Relaxed point defects in Gd2Si2O7 (P21/c)

Each is one defect in a periodic cell, named by the atoms that it adds and removes. Nearby atoms may have rearranged, and its site needn't be the most stable one. Unless it was free, the lattice is the bulk crystal's, which may come from another functional.

One interstitial B atom (BGd16O56Si16, net moment 0.2 μB), relaxed in r2SCAN with the lattice free:
89
Lattice="6.6093 6.7645 -0.0166 6.5308 -6.6877 0.0853 17.0127 0.1911 -11.9585" pbc="T T T"
B 17.533 -0.197 -11.665
O 17.88 1.159 -11.735
O 20.79 1.679 -11.623
O 27.451 1.664 -11.553
O 22.321 -0.54 -11.478
O 24.897 -3.1 -11.353
O 24.93 3.448 -11.39
O 22.686 6.343 -11.321
Si 19.323 -2.059 -11.06
Si 25.89 -1.906 -10.874
Si 21.764 0.727 -10.667
Si 21.802 -5.879 -10.456
O 18.285 -0.889 -10.484
Gd 22.853 -2.42 -10.335
Gd 22.875 4.159 -10.302
O 24.931 -0.871 -10.093
Gd 25.309 1.381 -10.107
O 20.475 -2.465 -10.036
O 22.927 1.699 -10.001
O 20.516 4.122 -10.034
Gd 18.885 1.802 -9.855
O 16.258 1.832 -9.749
O 14.257 0.21 -9.447
O 20.809 0.35 -9.418
O 17.959 3.644 -8.577
O 17.866 -2.981 -8.505
O 22.337 -1.656 -7.996
O 15.742 -1.639 -7.937
O 18.118 -5.85 -7.822
O 18.186 0.781 -7.836
O 13.787 2.384 -7.763
Gd 13.424 -1.994 -7.74
Gd 20.002 -2.01 -7.724
O 20.312 2.399 -7.735
Gd 15.801 0.906 -7.583
Gd 22.38 0.962 -7.618
Si 16.945 4.086 -7.395
Si 16.883 -2.6 -7.27
Si 12.805 1.353 -6.996
Si 19.398 1.321 -6.926
O 13.777 0.101 -6.551
O 16.27 -3.848 -6.473
O 20.406 0.105 -6.51
O 16.359 2.867 -6.539
O 11.302 -1.712 -6.435
O 17.843 -1.71 -6.256
O 12.28 2.098 -5.61
O 18.867 2.077 -5.566
O 13.862 4.258 -5.457
O 13.819 -2.501 -5.399
O 9.819 0.273 -5.43
O 16.399 0.301 -5.301
Si 10.803 -0.969 -5.045
Si 17.389 -0.934 -4.865
Si 13.213 -3.735 -4.573
Si 13.269 3.017 -4.627
Gd 7.826 -0.605 -4.316
Gd 14.349 -0.528 -4.291
O 9.874 -2.029 -4.242
Gd 10.184 2.409 -4.22
Gd 16.743 2.444 -4.237
O 12.032 -0.496 -4.132
O 12.114 6.241 -4.088
O 16.436 -1.902 -3.973
O 7.825 1.977 -3.994
O 14.438 2.057 -4.04
O 12.134 -3.39 -3.413
O 12.279 3.384 -3.399
O 9.356 -0.093 -2.508
O 13.911 -1.935 -2.326
O 15.113 0.315 -2.214
Gd 11.397 -1.362 -2.052
O 9.692 -3.889 -1.894
O 7.299 -1.518 -1.942
Gd 5.012 -1.342 -1.857
O 9.742 2.616 -1.939
O 5.243 1.06 -1.808
O 11.945 1.002 -1.736
Gd 7.331 2.493 -1.678
Gd 7.396 -4.372 -1.533
Si 8.088 5.78 -1.364
Si 8.431 -0.553 -1.268
Si 4.339 2.172 -1.071
Si 10.979 2.105 -1.047
O 5.335 -3.398 -0.584
O 2.833 -1.659 -0.578
O 5.348 3.405 -0.624
O 7.833 0.673 -0.423
O 9.49 -1.389 -0.284
